Relaxed structures from a DFT study of these cases:
- an O vacancy with added N near the interface of amorphous HfO2 on amorphous InGa3Zn2O8
- an O vacancy near the interface of amorphous HfO2 on amorphous InGa3Zn2O8

They can include metastable forms and reference structures, such as a clean host or a free molecule. Learned potentials proposed many of the starting structures, and made any amorphous part.

A periodic cell (Ga30Hf40In10NO159Zn20, charge +3, net moment 2 μB), relaxed in HSE06:
260
Lattice="11 0 0 0 11 0 0 0 25.96" pbc="T T T"
O 6.374 8.376 -0.001
Ga 0.912 4.918 0.163
O 0.653 1.439 0.494
Ga 1.875 9.398 0.581
O 4.479 10.946 0.65
O 4.588 5.764 0.728
O 0.607 8.082 0.819
O 10.343 5.885 0.944
O 3.503 8.467 0.902
Zn 4.881 1.862 0.968
In 9.742 2.408 1.049
O 7.777 9.945 1.339
O 1.91 5.591 1.626
O 7.296 5.855 1.721
Zn 7.35 0.816 1.797
Zn 7.186 7.956 1.792
In 9.832 9.822 1.912
Zn 5.794 4.579 2.008
O 1.045 10.385 1.953
O 3.255 1.955 2.121
O 6.31 2.62 2.118
Ga 4.625 9.77 2.102
Ga 1.463 1.32 2.216
Zn 2.743 3.846 2.339
Ga 0.571 6.81 2.282
In 3.54 6.804 2.42
O 9.151 7.782 2.386
O 9.384 0.88 2.529
O 9.02 3.709 2.49
Ga 9.029 5.581 2.547
O 0.897 3.131 2.597
O 5.359 8.088 2.802
O 5.871 0.045 3.083
O 1.768 7.865 3.209
O 4.237 4.753 3.267
O 3.396 10.148 3.416
Zn 7.637 2.97 3.548
O 10.733 5.76 3.566
Zn 4.097 0.983 3.681
Ga 1.551 9.695 3.715
O 1.233 0.731 4.108
Ga 0.421 4.123 4.086
O 10.359 9.632 4.056
O 8.328 5.988 4.321
In 9.144 7.907 4.543
In 10.144 0.797 4.562
Ga 6.815 10.602 4.582
O 3.75 6.881 4.659
Ga 5.593 7.806 4.656
O 7.196 8.83 4.709
O 8.134 0.811 5.129
O 10.409 2.933 5.096
O 6.811 3.511 5.122
O 1.967 4.572 5.104
Ga 3.792 5.008 5.072
O 3.766 1.827 5.314
Ga 7.406 5.144 5.633
O 1.736 9.373 5.574
O 6.033 6.355 5.681
Ga 2.86 7.992 5.833
O 5.953 0.123 6.133
In 1.99 1.111 6.088
Zn 5.28 2.684 6.08
O 4.633 8.631 6.288
O 9.864 7.792 6.502
O 10.839 0.298 6.626
Zn 0.088 9.29 6.617
O 4.411 4.364 6.707
Ga 7.552 0.968 6.917
Ga 10.548 3.167 6.91
Zn 1.698 4.965 7.007
O 2.117 7.058 7.199
Ga 4.731 10.267 7.16
O 10.788 4.937 7.306
O 1.248 2.574 7.378
O 8.153 5.175 7.356
Zn 5.771 7.209 7.351
O 3.042 10.901 7.508
O 6.431 2.247 7.634
Ga 9.633 6.342 7.6
O 9.21 2.194 7.748
O 8.305 10.674 8.055
Ga 9.997 0.465 8.365
O 7.214 7.665 8.493
Ga 4.452 4.389 8.634
In 7.794 3.533 8.718
O 0.303 9.793 8.664
O 2.591 4.818 8.777
O 4.656 6.478 8.756
Ga 2.856 6.746 8.824
O 5.624 10.299 8.785
Ga 2.131 10.365 9.023
Ga 7.362 9.364 9.131
Zn 1.932 2.724 9.195
Zn 5.538 1.354 9.286
O 4.032 2.677 9.403
O 10.065 6.905 9.374
O 6.136 4.528 9.636
O 3.208 9.043 9.762
Ga 10.525 8.646 9.97
O 1.965 0.852 10.075
O 7.261 1.872 10.102
In 6.292 6.636 10.198
O 9.958 0.926 10.266
O 1.885 6.802 10.335
O 0.598 3.568 10.435
O 8.848 9.341 10.389
O 8.779 4.149 10.61
Ga 4.754 9.834 10.639
Ga 9.417 5.873 10.837
O 6.332 8.842 10.813
Ga 1.432 5.112 11.016
O 5.02 0.577 11.107
Ga 8.262 0.722 11.11
Zn 0.685 0.158 11.315
O 0.765 9.17 11.269
In 3.75 2.173 11.514
Zn 6.932 3.375 11.484
O 7.985 6.779 11.459
Ga 2.371 8.206 11.5
In 10.163 2.756 11.676
O 2.856 4.159 11.72
O 4.912 6.524 11.766
O 10.894 5.851 11.947
Ga 8.013 8.639 12.092
O 3.845 9.162 12.264
O 8.197 2.118 12.535
Ga 4.216 5.048 12.487
O 7.926 10.606 12.523
O 5.35 3.546 12.612
O 10.985 0.979 12.882
O 2.167 6.887 12.872
O 2.925 1.022 12.99
Zn 5.273 7.921 13.039
O 9.741 8.416 13.081
O 7.024 8.231 13.64
Zn 9.897 10.253 13.609
N 10.773 3.619 13.722
Hf 0.076 7 13.673
O 0.979 3.393 13.797
Zn 3.891 10.391 13.753
Hf 7.298 0.958 14.141
Hf 1.539 1.202 14.418
O 4.071 5.326 14.35
Zn 7.871 6.835 14.555
O 1.317 8.448 14.552
O 9.605 5.989 14.667
O 7.189 4.877 14.82
Hf 2.886 7.024 14.788
O 5.697 2.031 14.944
O 4.556 8.126 14.909
O 5.617 10.616 14.925
Hf 5.457 3.992 15.015
O 0.117 10.726 15.115
O 8.461 10.746 15.136
O 8.535 2.308 15.23
O 1.198 5.905 15.201
O 2.728 10.765 15.393
O 2.992 2.386 15.57
Hf 9.089 4.252 15.59
O 0.432 1.994 15.969
Hf 9.731 0.929 16.222
Hf 4.439 0.868 16.271
Hf 5.968 8.922 16.268
O 7.596 7.574 16.407
Hf 1.08 9.432 16.363
O 2.403 7.654 16.739
O 10.63 7.932 16.772
O 10.844 4.248 16.884
O 5.42 4.18 16.983
Hf 0.742 6.224 17.141
Hf 1.777 2.978 17.161
O 8.306 4.646 17.327
O 4.619 9.956 17.395
O 5.251 7.41 17.543
O 5.895 1.306 17.625
O 10.137 10.384 17.57
Hf 6.708 5.89 17.834
Hf 8.904 8.512 17.844
O 7.284 9.785 17.84
O 3.419 1.925 17.979
O 9.372 1.916 17.957
O 2.109 4.862 18
O 2.057 10.085 17.986
Hf 3.514 8.255 18.427
O 0.922 1.87 18.641
Hf 5.267 2.975 18.792
Hf 10.075 3.729 18.865
O 10.689 5.795 18.895
O 8.063 6.959 18.88
O 1.549 7.593 19.07
Hf 6.485 0.149 19.3
Hf 10.123 0.532 19.303
Hf 2.677 0.526 19.407
O 5.951 4.938 19.384
O 10.018 8.454 19.576
O 3.732 6.564 19.682
O 6.915 2.233 19.793
O 4.67 1.014 20.002
O 8.722 4.54 20.029
Hf 1.748 5.712 19.977
O 3.447 9.565 20.043
O 8.398 10.88 20.123
O 0.654 3.981 20.317
O 0.778 10.835 20.254
O 4.192 3.502 20.426
O 9.845 2.175 20.52
Hf 9.412 6.473 20.459
Hf 0.793 8.804 20.594
O 6.197 9.835 20.927
O 2.376 1.682 21.148
Hf 4.719 5.402 21.151
O 0.362 6.81 21.321
Hf 7.687 3.321 21.35
O 8.129 7.711 21.416
Hf 0.569 2.373 21.577
O 2.638 5.611 21.765
Hf 8.104 9.66 21.849
O 6.62 4.944 21.927
Hf 4.41 9.106 21.858
Hf 4.248 2.078 22.015
O 5.32 7.232 22.009
O 10.272 9.5 21.966
O 2.311 8.474 22.051
O 9.078 5.533 22.348
O 4.252 0.017 22.522
O 6.274 2.202 22.493
O 4.265 4.025 22.89
Hf 7.238 6.675 22.943
O 8.734 2.826 23.005
Hf 1.697 6.831 23.099
O 0.527 3.513 23.179
O 0.445 0.983 23.277
O 7.223 8.729 23.509
O 8.695 10.789 23.504
Hf 10.675 10.203 23.775
Hf 9.673 4.429 23.929
O 3.214 1.769 24.036
O 0.417 8.281 23.991
O 4.286 8.962 24.013
Hf 7.153 2.206 24.418
O 3.165 6.388 24.404
O 0.361 5.843 24.489
O 5.854 5.981 24.471
O 6.128 0.338 24.64
O 8.612 6.499 24.634
Hf 3.988 10.909 24.563
Hf 1.319 2.201 24.72
Hf 4.194 4.505 24.78
O 1.986 10.418 25.034
O 8.084 3.919 25.123
Hf 7.535 9.982 25.176
O 5.468 3.026 25.393
Hf 10.259 7.408 25.402
Hf 4.694 7.5 25.354
O 2.389 3.851 25.533
O 9.633 9.42 25.498
O 10.73 3.539 25.556
Zn 7.292 5.527 25.808
O 8.237 1.255 25.905

A periodic cell (Ga30Hf40In10NO159Zn20, charge +3, net moment 2 μB), relaxed in HSE06:
260
Lattice="11 0 0 0 11 0 0 0 25.96" pbc="T T T"
O 6.378 8.376 -0.001
Ga 0.916 4.917 0.163
O 0.657 1.436 0.493
Ga 1.879 9.396 0.58
O 4.481 10.945 0.65
O 4.592 5.763 0.727
O 0.612 8.08 0.819
O 10.347 5.883 0.945
O 3.507 8.466 0.902
Zn 4.885 1.86 0.969
In 9.748 2.407 1.05
O 7.781 9.944 1.34
O 1.914 5.589 1.626
O 7.3 5.854 1.72
Zn 7.354 0.815 1.797
Zn 7.19 7.955 1.792
In 9.836 9.82 1.911
Zn 5.799 4.576 2.006
O 1.049 10.383 1.953
O 3.258 1.953 2.121
O 6.315 2.617 2.118
Ga 4.628 9.767 2.102
Ga 1.467 1.317 2.215
Zn 2.746 3.844 2.338
Ga 0.575 6.807 2.283
In 3.544 6.802 2.42
O 9.154 7.78 2.386
O 9.389 0.879 2.529
O 9.024 3.708 2.49
Ga 9.033 5.58 2.547
O 0.899 3.128 2.594
O 5.362 8.085 2.803
O 5.874 0.043 3.083
O 1.772 7.862 3.209
O 4.242 4.75 3.264
O 3.4 10.145 3.416
Zn 7.642 2.969 3.548
O 10.737 5.757 3.566
Zn 4.099 0.981 3.681
Ga 1.555 9.693 3.715
O 1.237 0.728 4.109
Ga 0.423 4.119 4.083
O 10.363 9.629 4.055
O 8.332 5.986 4.321
In 9.147 7.906 4.544
In 10.147 0.793 4.561
Ga 6.817 10.6 4.58
O 3.753 6.877 4.659
Ga 5.596 7.803 4.656
O 7.199 8.828 4.709
O 8.136 0.808 5.128
O 10.413 2.93 5.095
O 6.818 3.508 5.123
O 1.974 4.565 5.098
Ga 3.799 5.004 5.069
O 3.769 1.825 5.313
Ga 7.41 5.142 5.634
O 1.74 9.368 5.574
O 6.037 6.353 5.681
Ga 2.862 7.985 5.834
O 5.955 0.121 6.131
In 1.992 1.111 6.089
Zn 5.286 2.678 6.078
O 4.635 8.628 6.288
O 9.868 7.789 6.502
O 10.842 0.294 6.624
Zn 0.093 9.286 6.617
O 4.419 4.36 6.703
Ga 7.554 0.964 6.916
Ga 10.549 3.163 6.91
Zn 1.702 4.952 6.999
O 2.117 7.05 7.198
Ga 4.733 10.264 7.16
O 10.793 4.933 7.306
O 1.249 2.571 7.382
O 8.159 5.172 7.356
Zn 5.768 7.205 7.351
O 3.044 10.899 7.508
O 6.435 2.244 7.634
Ga 9.639 6.338 7.6
O 9.212 2.19 7.748
O 8.307 10.669 8.052
Ga 10.001 0.459 8.363
O 7.212 7.664 8.492
Ga 4.46 4.381 8.631
In 7.799 3.53 8.718
O 0.306 9.792 8.664
O 2.596 4.802 8.765
O 4.654 6.471 8.756
Ga 2.851 6.723 8.822
O 5.626 10.297 8.784
Ga 2.134 10.369 9.025
Ga 7.361 9.363 9.129
Zn 1.932 2.736 9.202
Zn 5.543 1.35 9.287
O 4.039 2.674 9.407
O 10.068 6.904 9.374
O 6.143 4.526 9.633
O 3.208 9.049 9.77
Ga 10.525 8.645 9.97
O 1.966 0.857 10.076
O 7.266 1.869 10.103
In 6.293 6.635 10.196
O 9.962 0.917 10.262
O 1.891 6.792 10.338
O 8.848 9.341 10.387
O 0.605 3.574 10.46
O 8.786 4.145 10.613
Ga 4.755 9.834 10.644
Ga 9.419 5.871 10.836
O 6.333 8.841 10.813
O 5.028 0.575 11.109
Ga 8.266 0.714 11.106
Ga 1.433 5.117 11.056
Zn 0.689 0.152 11.316
O 0.765 9.166 11.27
In 3.755 2.168 11.516
Zn 6.942 3.372 11.485
O 7.986 6.777 11.456
Ga 2.374 8.204 11.496
In 10.168 2.74 11.673
O 2.866 4.158 11.727
O 4.917 6.523 11.766
O 10.888 5.856 11.957
Ga 8.012 8.637 12.09
O 3.847 9.156 12.268
O 8.212 2.116 12.534
Ga 4.232 5.043 12.487
O 7.93 10.605 12.526
O 5.36 3.54 12.611
O 10.985 0.997 12.871
O 2.162 6.883 12.869
O 2.934 1.011 12.99
Zn 5.275 7.919 13.04
O 9.74 8.419 13.08
O 7.026 8.23 13.638
Zn 9.89 10.253 13.614
O 10.663 3.644 13.718
Hf 0.073 7.005 13.678
N 0.888 3.399 13.798
Zn 3.889 10.378 13.766
Hf 7.303 0.962 14.142
O 4.077 5.329 14.348
Hf 1.541 1.218 14.406
O 1.322 8.451 14.549
Zn 7.869 6.836 14.559
O 9.605 5.998 14.677
O 7.187 4.878 14.821
Hf 2.888 7.024 14.785
O 5.706 2.032 14.946
O 4.556 8.13 14.91
O 5.621 10.617 14.93
Hf 5.456 3.992 15.022
O 0.12 10.734 15.103
O 8.463 10.75 15.14
O 8.544 2.312 15.228
O 1.2 5.905 15.201
O 2.731 10.771 15.402
O 3.006 2.395 15.57
Hf 9.088 4.259 15.594
O 0.441 1.992 15.975
Hf 9.736 0.934 16.222
Hf 4.442 0.871 16.271
Hf 5.97 8.925 16.273
O 7.597 7.578 16.409
Hf 1.087 9.443 16.357
O 2.405 7.657 16.736
O 10.635 7.938 16.769
O 10.843 4.251 16.881
O 5.419 4.182 16.989
Hf 0.744 6.229 17.141
Hf 1.785 2.981 17.158
O 8.3 4.651 17.326
O 4.622 9.959 17.401
O 5.252 7.412 17.545
O 5.898 1.308 17.627
O 10.144 10.388 17.566
Hf 6.709 5.894 17.838
Hf 8.909 8.514 17.843
O 7.289 9.787 17.84
O 3.421 1.924 17.98
O 9.375 1.918 17.958
O 2.111 4.864 17.999
O 2.058 10.084 17.988
Hf 3.514 8.257 18.427
O 0.925 1.878 18.642
Hf 5.27 2.976 18.794
Hf 10.087 3.728 18.868
O 10.694 5.795 18.894
O 8.068 6.961 18.88
O 1.552 7.592 19.069
Hf 6.489 0.15 19.3
Hf 10.127 0.533 19.303
Hf 2.681 0.527 19.407
O 5.955 4.939 19.388
O 10.023 8.456 19.574
O 3.735 6.565 19.683
O 6.919 2.234 19.794
O 4.674 1.015 20.003
O 8.73 4.539 20.028
Hf 1.753 5.713 19.977
O 3.448 9.566 20.044
O 8.402 10.88 20.123
O 0.659 3.982 20.321
O 0.781 10.838 20.254
O 4.194 3.503 20.427
O 9.85 2.175 20.52
Hf 9.417 6.473 20.459
Hf 0.798 8.806 20.593
O 6.201 9.835 20.927
O 2.381 1.681 21.149
Hf 4.723 5.402 21.153
O 0.366 6.812 21.32
Hf 7.692 3.323 21.35
O 8.134 7.711 21.416
Hf 0.574 2.371 21.578
O 2.642 5.611 21.766
Hf 8.108 9.66 21.848
O 6.624 4.944 21.928
Hf 4.414 9.106 21.858
Hf 4.252 2.078 22.016
O 5.324 7.232 22.009
O 10.277 9.5 21.966
O 2.314 8.475 22.051
O 9.082 5.532 22.348
O 4.256 0.016 22.522
O 6.278 2.202 22.493
O 4.27 4.025 22.891
Hf 7.243 6.675 22.943
O 8.739 2.825 23.005
Hf 1.7 6.831 23.099
O 0.532 3.511 23.179
O 0.45 0.982 23.277
O 7.227 8.729 23.508
O 8.7 10.788 23.504
Hf 10.679 10.203 23.776
Hf 9.678 4.428 23.928
O 3.218 1.769 24.037
O 0.419 8.28 23.991
O 4.29 8.961 24.012
Hf 7.157 2.206 24.418
O 3.169 6.388 24.405
O 0.365 5.842 24.49
O 5.859 5.981 24.471
O 6.132 0.338 24.641
O 8.616 6.499 24.634
Hf 3.992 10.908 24.563
Hf 1.323 2.2 24.721
Hf 4.197 4.505 24.781
O 1.99 10.416 25.033
O 8.087 3.919 25.123
Hf 7.54 9.981 25.176
O 5.471 3.026 25.394
Hf 10.263 7.406 25.403
Hf 4.698 7.499 25.353
O 2.393 3.85 25.534
O 9.638 9.419 25.499
O 10.734 3.537 25.556
Zn 7.296 5.527 25.807
O 8.242 1.254 25.905

A periodic cell (Ga30Hf40In10NO159Zn20, charge +2, net moment 1 μB), relaxed in HSE06:
260
Lattice="11 0 0 0 11 0 0 0 25.96" pbc="T T T"
O 6.373 8.373 -0.003
Ga 0.917 4.916 0.152
O 0.659 1.44 0.486
Ga 1.875 9.397 0.575
O 4.48 10.944 0.65
O 4.591 5.765 0.73
O 0.592 8.096 0.826
O 10.347 5.886 0.94
O 3.502 8.464 0.899
Zn 4.883 1.86 0.965
In 9.748 2.408 1.044
O 7.78 9.941 1.334
O 1.912 5.59 1.618
O 7.295 5.851 1.72
Zn 7.355 0.813 1.79
Zn 7.185 7.954 1.788
In 9.835 9.814 1.901
Zn 5.793 4.574 2.003
O 1.053 10.388 1.95
O 3.257 1.954 2.122
O 6.312 2.616 2.117
Ga 4.626 9.769 2.1
Ga 1.465 1.319 2.21
Zn 2.743 3.845 2.335
Ga 0.571 6.805 2.276
In 3.543 6.803 2.417
O 9.143 7.774 2.388
O 9.392 0.876 2.521
O 9.02 3.706 2.488
Ga 9.028 5.58 2.546
O 0.898 3.129 2.593
O 5.359 8.088 2.802
O 5.872 0.044 3.08
O 1.769 7.862 3.2
O 4.236 4.752 3.265
O 3.399 10.143 3.417
Zn 7.639 2.965 3.55
O 10.734 5.755 3.561
Zn 4.094 0.98 3.685
Ga 1.552 9.693 3.711
O 10.357 9.627 4.044
O 1.234 0.727 4.108
Ga 0.42 4.118 4.085
O 8.329 5.982 4.324
In 9.141 7.905 4.544
In 10.143 0.787 4.56
Ga 6.813 10.605 4.581
O 3.748 6.881 4.657
Ga 5.591 7.809 4.659
O 7.195 8.832 4.708
O 8.129 0.819 5.119
O 10.409 2.924 5.088
O 6.8 3.513 5.115
O 1.967 4.568 5.098
Ga 3.791 5.008 5.071
O 3.758 1.827 5.315
Ga 7.402 5.141 5.637
O 1.73 9.364 5.567
O 6.032 6.356 5.68
Ga 2.86 7.99 5.836
O 5.947 0.129 6.126
In 1.984 1.106 6.097
Zn 5.272 2.684 6.088
O 4.633 8.634 6.285
O 9.863 7.784 6.497
O 10.835 0.293 6.626
Zn 0.094 9.278 6.629
O 4.402 4.366 6.707
Ga 7.549 0.979 6.915
Ga 10.538 3.156 6.905
Zn 1.7 4.944 7.008
O 2.114 7.053 7.195
Ga 4.734 10.27 7.166
O 10.785 4.93 7.277
O 1.241 2.575 7.382
O 8.151 5.168 7.357
Zn 5.761 7.205 7.354
O 3.037 10.888 7.505
O 6.423 2.25 7.635
Ga 9.633 6.332 7.596
O 9.189 2.188 7.726
O 8.297 10.662 8.029
Ga 9.981 0.455 8.365
O 7.202 7.667 8.49
Ga 4.442 4.384 8.643
O 0.319 9.762 8.645
In 7.796 3.53 8.737
O 2.581 4.817 8.776
O 4.644 6.479 8.756
Ga 2.845 6.743 8.826
O 5.625 10.308 8.785
Ga 2.131 10.353 9.031
Ga 7.367 9.366 9.133
Zn 1.9 2.717 9.221
Zn 5.534 1.362 9.3
O 4.02 2.678 9.413
O 10.075 6.882 9.365
O 6.126 4.535 9.629
O 3.22 9.037 9.763
Ga 10.54 8.626 9.962
O 1.966 0.845 10.071
O 7.259 1.886 10.101
O 9.958 0.901 10.23
In 6.284 6.641 10.199
O 1.871 6.804 10.334
O 8.86 9.297 10.364
O 0.579 3.567 10.458
O 8.761 4.156 10.623
Ga 4.755 9.842 10.648
Ga 9.41 5.874 10.835
O 6.333 8.852 10.81
Ga 1.425 5.109 11.022
O 5.008 0.586 11.11
Ga 8.303 0.793 11.134
O 0.776 9.182 11.248
Zn 0.623 0.189 11.27
In 3.736 2.176 11.536
Zn 6.923 3.386 11.496
O 7.978 6.779 11.454
Ga 2.372 8.21 11.501
O 2.859 4.168 11.716
O 4.908 6.538 11.769
In 10.187 2.905 11.88
O 10.885 5.843 11.954
Ga 8.03 8.644 12.076
O 3.841 9.17 12.27
Ga 4.205 5.065 12.495
O 7.969 10.609 12.505
O 8.131 2.122 12.563
O 5.343 3.566 12.621
O 10.964 0.971 12.865
O 2.179 6.878 12.862
O 2.936 1.038 13.033
Zn 5.281 7.94 13.04
O 9.757 8.411 13.056
O 7.037 8.24 13.624
Zn 9.884 10.251 13.591
Hf 0.087 7.005 13.67
Zn 3.837 10.392 13.773
N 10.652 3.556 13.884
O 0.943 3.297 13.964
Hf 7.275 0.933 14.153
Hf 1.468 1.301 14.382
O 4.087 5.336 14.359
Zn 7.869 6.84 14.549
O 1.351 8.467 14.528
O 9.607 6.021 14.66
O 7.213 4.873 14.828
Hf 2.9 7.03 14.785
O 5.679 2.027 14.935
O 4.571 8.127 14.911
O 5.596 10.613 14.938
Hf 5.473 3.989 15.005
O 0.082 10.728 15.086
O 8.427 10.704 15.148
O 8.496 2.273 15.249
O 1.202 5.936 15.197
O 2.711 10.792 15.416
Hf 9.159 4.227 15.506
O 3.019 2.418 15.607
O 0.461 1.866 16.113
Hf 9.696 0.898 16.229
Hf 4.411 0.883 16.259
Hf 5.975 8.924 16.283
Hf 1.12 9.48 16.322
O 7.609 7.57 16.406
O 2.422 7.671 16.731
O 10.654 7.962 16.756
O 10.89 4.236 16.865
O 5.458 4.169 16.978
Hf 0.755 6.245 17.134
Hf 1.777 2.977 17.172
O 8.399 4.616 17.345
O 4.62 9.938 17.42
O 5.272 7.394 17.542
O 5.885 1.298 17.624
O 10.112 10.391 17.596
Hf 6.763 5.868 17.806
Hf 8.928 8.516 17.832
O 7.291 9.78 17.844
O 3.418 1.927 18.003
O 9.364 1.917 17.959
O 2.121 4.883 18.006
O 2.045 10.092 18
Hf 3.531 8.254 18.42
O 0.935 1.876 18.72
Hf 5.274 2.977 18.778
Hf 10.002 3.766 18.794
O 10.679 5.817 18.868
O 8.081 6.962 18.869
O 1.56 7.589 19.061
Hf 6.482 0.145 19.291
Hf 10.129 0.559 19.31
Hf 2.664 0.535 19.413
O 5.962 4.945 19.363
O 10.029 8.453 19.576
O 3.748 6.574 19.688
O 6.918 2.233 19.783
O 4.672 1.008 20.014
O 8.706 4.568 20.034
Hf 1.751 5.711 19.965
O 3.431 9.557 20.052
O 8.396 10.887 20.127
O 0.624 4.016 20.311
O 0.772 10.841 20.279
O 4.206 3.503 20.419
O 9.804 2.201 20.528
Hf 9.425 6.482 20.453
Hf 0.812 8.809 20.574
O 6.195 9.825 20.92
Hf 4.736 5.402 21.129
O 2.38 1.694 21.165
Hf 7.708 3.304 21.337
O 0.372 6.818 21.314
O 8.124 7.708 21.407
Hf 0.567 2.408 21.534
O 2.647 5.607 21.756
Hf 8.107 9.658 21.836
O 6.634 4.938 21.919
Hf 4.412 9.101 21.851
Hf 4.258 2.072 22.001
O 5.326 7.227 22.012
O 10.27 9.488 21.963
O 2.314 8.474 22.057
O 9.094 5.545 22.355
O 4.258 0.011 22.522
O 6.286 2.196 22.489
O 4.274 4.017 22.883
Hf 7.242 6.669 22.933
O 8.736 2.826 23.014
Hf 1.7 6.828 23.084
O 0.525 3.513 23.166
O 0.44 0.985 23.269
O 7.227 8.726 23.504
O 8.692 10.789 23.496
Hf 10.674 10.205 23.759
Hf 9.678 4.428 23.923
O 3.22 1.766 24.041
O 0.424 8.281 23.991
O 4.29 8.959 24.012
Hf 7.158 2.209 24.413
O 3.167 6.383 24.4
O 0.365 5.844 24.485
O 5.856 5.976 24.47
O 6.131 0.338 24.644
O 8.61 6.507 24.637
Hf 3.992 10.907 24.559
Hf 1.319 2.195 24.701
Hf 4.195 4.5 24.766
O 1.993 10.416 25.031
O 8.086 3.922 25.125
Hf 7.537 9.976 25.166
Hf 4.694 7.494 25.346
O 5.471 3.028 25.394
Hf 10.263 7.408 25.392
O 2.39 3.85 25.523
O 9.633 9.421 25.49
O 10.734 3.538 25.551
Zn 7.293 5.529 25.805
O 8.242 1.258 25.904
